Relaxed structures from a DFT study of Rh(CH3C(O)CHC(CH2)O)(CO)2 adsorbed on Si-terminated MnP-type RhSi(011) (axes b < a < c)

They can include metastable forms and reference structures, such as a clean host or a free molecule. Learned potentials proposed many of the starting structures, and made any amorphous part.

A slab (C7H6O4Rh49Si48), relaxed in rev-vdW-DF2 with the first 48 atoms held:
114
Lattice="13.2151 0 0 -5.5688 11.9845 0 0 0 25" pbc="T T F"
Si 12.645 1.027 6
Si 5.431 1.414 6
Si 7.949 4.023 6
Si 0.735 4.41 6
Si 3.253 7.019 6
Si 9.255 7.406 6
Si -1.443 10.016 6
Si 4.559 10.403 6
Rh 10.353 0.718 6.726
Rh 1.421 2.201 6.726
Rh 5.657 3.714 6.726
Rh 9.94 5.197 6.726
Rh 0.961 6.71 6.726
Rh 5.244 8.194 6.726
Rh -3.735 9.707 6.726
Rh 0.548 11.19 6.726
Rh 3.475 0.243 6.992
Rh 7.711 1.756 6.992
Rh -1.221 3.239 6.992
Rh 3.015 4.752 6.992
Rh 7.298 6.235 6.992
Rh -1.681 7.748 6.992
Rh 2.602 9.231 6.992
Rh 6.838 10.744 6.992
Si 3.701 2.543 7.718
Si 9.702 2.93 7.718
Si -0.995 5.539 7.718
Si 5.006 5.926 7.718
Si 7.524 8.535 7.718
Si 0.31 8.922 7.718
Si 2.828 11.531 7.718
Si -4.386 11.918 7.718
Si 0.161 2.173 8.795
Si 6.162 2.559 8.795
Si 8.68 5.169 8.795
Si 1.466 5.556 8.795
Si 3.984 8.165 8.795
Si -3.23 8.552 8.795
Si -0.712 11.161 8.795
Si 5.289 11.548 8.795
Rh 6.848 0.35 9.521
Rh 11.084 1.863 9.521
Rh 2.152 3.346 9.521
Rh 6.388 4.859 9.521
Rh -2.544 6.343 9.521
Rh 1.692 7.856 9.521
Rh 5.975 9.339 9.521
Rh -3.004 10.852 9.521
Rh 4.223 1.391 9.732
Rh 8.445 2.935 9.744
Rh -0.471 4.389 9.724
Rh 3.745 5.922 9.725
Rh 3.357 10.38 9.733
Rh 7.571 11.915 9.717
Rh 8.058 7.402 9.75
Rh -0.952 8.905 9.752
Si 9.129 0.706 10.471
Si 1.929 1.088 10.484
Si 4.432 3.718 10.47
Si 10.467 4.069 10.477
Si -0.265 6.692 10.487
Si 5.766 7.061 10.515
Si 8.249 9.705 10.457
Si 1.07 10.063 10.481
Si 9.398 6.391 11.583
Si -2.368 9.803 11.63
Si 5.606 0.441 11.66
Si 11.707 0.783 11.66
Si 0.917 3.465 11.667
Si 6.939 3.816 11.7
Si 2.314 6.774 11.676
Si 4.785 9.394 11.723
Rh 7.705 1.562 12.234
Rh 3.018 4.565 12.228
Rh 6.861 10.549 12.201
Rh 3.299 0.157 12.276
Rh -1.392 3.154 12.261
Rh 7.128 6.156 12.278
Rh -1.737 7.549 12.259
Rh 2.448 9.137 12.264
Rh 5.003 2.609 12.435
Rh 0.714 1.188 12.498
Rh 9.183 4.13 12.453
Rh 0.29 5.628 12.502
Rh 4.538 7.124 12.488
Rh -0.152 10.139 12.496
Rh 4.154 11.602 12.481
Rh 8.859 8.559 12.56
Si 9.929 1.934 13.041
Si -4.194 10.96 12.991
Si 1.852 11.323 13.024
Si 2.718 2.361 13.055
Si -1.989 5.281 13.145
Si 0.535 7.922 13.055
Si 5.229 4.912 13.284
Si 6.531 8.354 13.303
Rh 9.544 6.489 14.302
C -3.443 8.459 14.444
O 5.3 4.565 14.948
O -3.047 9.243 15.237
C 6.593 8.473 15.253
O 7.579 6.287 15.448
H 7.519 9.013 15.489
H 5.717 9.021 15.625
H 2.751 4.82 15.731
C 6.611 7.059 15.679
C -2.726 5.941 15.833
C 4.802 5.36 15.923
C 5.385 6.536 16.269
C 3.528 4.859 16.515
O -2.118 5.69 16.78
H 3.672 3.827 16.87
H 4.846 7.19 16.957
H 3.182 5.488 17.343

A slab (C7H6O4Rh49Si48), relaxed in rev-vdW-DF2 with the first 48 atoms held:
114
Lattice="13.2151 0 0 -5.5688 11.9845 0 0 0 25" pbc="T T F"
Si 12.645 1.027 6
Si 5.431 1.414 6
Si 7.949 4.023 6
Si 0.735 4.41 6
Si 3.253 7.019 6
Si 9.255 7.406 6
Si -1.443 10.016 6
Si 4.559 10.403 6
Rh 10.353 0.718 6.726
Rh 1.421 2.201 6.726
Rh 5.657 3.714 6.726
Rh 9.94 5.197 6.726
Rh 0.961 6.71 6.726
Rh 5.244 8.194 6.726
Rh -3.735 9.707 6.726
Rh 0.548 11.19 6.726
Rh 3.475 0.243 6.992
Rh 7.711 1.756 6.992
Rh -1.221 3.239 6.992
Rh 3.015 4.752 6.992
Rh 7.298 6.235 6.992
Rh -1.681 7.748 6.992
Rh 2.602 9.231 6.992
Rh 6.838 10.744 6.992
Si 3.701 2.543 7.718
Si 9.702 2.93 7.718
Si -0.995 5.539 7.718
Si 5.006 5.926 7.718
Si 7.524 8.535 7.718
Si 0.31 8.922 7.718
Si 2.828 11.531 7.718
Si -4.386 11.918 7.718
Si 0.161 2.173 8.795
Si 6.162 2.559 8.795
Si 8.68 5.169 8.795
Si 1.466 5.556 8.795
Si 3.984 8.165 8.795
Si -3.23 8.552 8.795
Si -0.712 11.161 8.795
Si 5.289 11.548 8.795
Rh 6.848 0.35 9.521
Rh 11.084 1.863 9.521
Rh 2.152 3.346 9.521
Rh 6.388 4.859 9.521
Rh -2.544 6.343 9.521
Rh 1.692 7.856 9.521
Rh 5.975 9.339 9.521
Rh -3.004 10.852 9.521
Rh 4.226 1.392 9.733
Rh 8.434 2.914 9.717
Rh -0.466 4.391 9.703
Rh 3.743 5.92 9.736
Rh 8.045 7.387 9.734
Rh -0.948 8.924 9.729
Rh 3.356 10.387 9.743
Rh 7.564 11.913 9.731
Si 10.447 4.075 10.441
Si 9.132 0.707 10.515
Si 1.933 1.075 10.475
Si 4.425 3.701 10.474
Si -0.276 6.705 10.456
Si 5.745 7.079 10.471
Si 8.247 9.702 10.472
Si 1.055 10.078 10.498
Si 0.915 3.427 11.64
Si 5.644 0.425 11.702
Si 11.643 0.804 11.708
Si 6.989 3.757 11.653
Si 9.413 6.437 11.665
Si 2.266 6.786 11.664
Si 4.706 9.471 11.658
Si -2.382 9.764 11.665
Rh 7.715 1.562 12.227
Rh -1.389 3.162 12.162
Rh 2.998 4.568 12.246
Rh 7.112 6.146 12.242
Rh -1.718 7.529 12.212
Rh 2.41 9.132 12.24
Rh 6.822 10.563 12.247
Rh 3.319 0.156 12.254
Rh 9.208 4.14 12.428
Rh 0.288 5.591 12.441
Rh 0.701 1.148 12.481
Rh 5 2.62 12.488
Rh 4.517 7.158 12.486
Rh 8.821 8.624 12.486
Rh -0.159 10.116 12.518
Rh 4.123 11.625 12.559
Si 2.697 2.331 13.036
Si 5.221 4.934 13.027
Si -2.011 5.29 13.038
Si 6.519 8.328 13.017
Si -4.157 10.93 13.027
Si 0.459 7.826 13.15
Si 9.944 1.988 13.257
Si 1.805 11.351 13.276
H 4.195 10.135 14.743
Rh 1.284 9.126 14.777
O 10.328 2.166 14.913
O 1.89 11.385 15.038
C 4.273 11.178 15.054
H 5.241 11.54 15.399
C 3.137 11.848 15.43
C 2.537 7.935 15.54
H 8.921 4.276 15.805
C 9.375 2.196 15.881
O 3.206 7.122 16.015
C -0.18 9.064 15.994
C 8.601 1.116 16.139
C 9.231 3.522 16.549
O -1.08 8.899 16.694
H 7.745 1.223 16.808
H 10.204 3.848 16.948
H 8.496 3.489 17.361

A slab (C7H6O4Rh49Si48), relaxed in rev-vdW-DF2 with the first 48 atoms held:
114
Lattice="13.2151 0 0 -5.5688 11.9845 0 0 0 25" pbc="T T F"
Si 12.645 1.027 6
Si 5.431 1.414 6
Si 7.949 4.023 6
Si 0.735 4.41 6
Si 3.253 7.019 6
Si 9.255 7.406 6
Si -1.443 10.016 6
Si 4.559 10.403 6
Rh 10.353 0.718 6.726
Rh 1.421 2.201 6.726
Rh 5.657 3.714 6.726
Rh 9.94 5.197 6.726
Rh 0.961 6.71 6.726
Rh 5.244 8.194 6.726
Rh -3.735 9.707 6.726
Rh 0.548 11.19 6.726
Rh 3.475 0.243 6.992
Rh 7.711 1.756 6.992
Rh -1.221 3.239 6.992
Rh 3.015 4.752 6.992
Rh 7.298 6.235 6.992
Rh -1.681 7.748 6.992
Rh 2.602 9.231 6.992
Rh 6.838 10.744 6.992
Si 3.701 2.543 7.718
Si 9.702 2.93 7.718
Si -0.995 5.539 7.718
Si 5.006 5.926 7.718
Si 7.524 8.535 7.718
Si 0.31 8.922 7.718
Si 2.828 11.531 7.718
Si -4.386 11.918 7.718
Si 0.161 2.173 8.795
Si 6.162 2.559 8.795
Si 8.68 5.169 8.795
Si 1.466 5.556 8.795
Si 3.984 8.165 8.795
Si -3.23 8.552 8.795
Si -0.712 11.161 8.795
Si 5.289 11.548 8.795
Rh 6.848 0.35 9.521
Rh 11.084 1.863 9.521
Rh 2.152 3.346 9.521
Rh 6.388 4.859 9.521
Rh -2.544 6.343 9.521
Rh 1.692 7.856 9.521
Rh 5.975 9.339 9.521
Rh -3.004 10.852 9.521
Rh 4.231 1.397 9.74
Rh 8.443 2.922 9.719
Rh -0.473 4.393 9.727
Rh 3.744 5.921 9.732
Rh 3.353 10.377 9.715
Rh 7.568 11.914 9.727
Rh 8.07 7.419 9.778
Rh -0.969 8.881 9.769
Si 9.12 0.699 10.476
Si 1.935 1.085 10.48
Si 4.424 3.709 10.471
Si 10.45 4.071 10.468
Si -0.272 6.701 10.503
Si 5.753 7.076 10.482
Si 8.246 9.726 10.478
Si 1.069 10.069 10.485
Si 9.456 6.414 11.646
Si -2.373 9.783 11.59
Si 5.663 0.409 11.703
Si 11.682 0.754 11.676
Si 0.914 3.441 11.661
Si 7.013 3.783 11.657
Si 2.279 6.817 11.693
Si 4.727 9.435 11.67
Rh 3.333 0.15 12.238
Rh 7.716 1.586 12.21
Rh -1.388 3.113 12.232
Rh 3.001 4.574 12.24
Rh 2.425 9.17 12.237
Rh 7.136 6.147 12.258
Rh 6.846 10.537 12.253
Rh 0.706 1.142 12.482
Rh 5.014 2.623 12.471
Rh 9.248 4.146 12.495
Rh 0.298 5.623 12.46
Rh 4.533 7.148 12.499
Rh 8.865 8.586 12.474
Rh -0.166 10.101 12.456
Rh 4.111 11.593 12.485
Rh -1.731 7.609 12.573
Si 2.716 2.318 13.027
Si 5.234 4.926 13.025
Si -1.952 5.258 13.029
Si 9.909 1.904 13.059
Si 6.542 8.323 13.061
Si -4.182 10.953 13.133
Si 0.626 7.91 13.311
Si 1.805 11.343 13.285
Rh -2.465 9.884 14.297
C -2.513 7.854 14.461
O 0.916 7.5 14.939
H 6 0.404 15.086
C 1.234 11.638 15.147
O -0.391 9.878 15.291
H 3.436 6.777 15.428
O -2.813 7.139 15.352
C 0.762 10.309 15.565
H 7.661 0.021 15.726
C 1.789 8.072 15.794
C -3.382 10.268 15.89
C 1.748 9.394 16.117
C 2.833 7.128 16.285
H 2.35 6.239 16.719
H 2.566 9.806 16.709
O -3.97 10.482 16.858
H 3.49 7.593 17.029
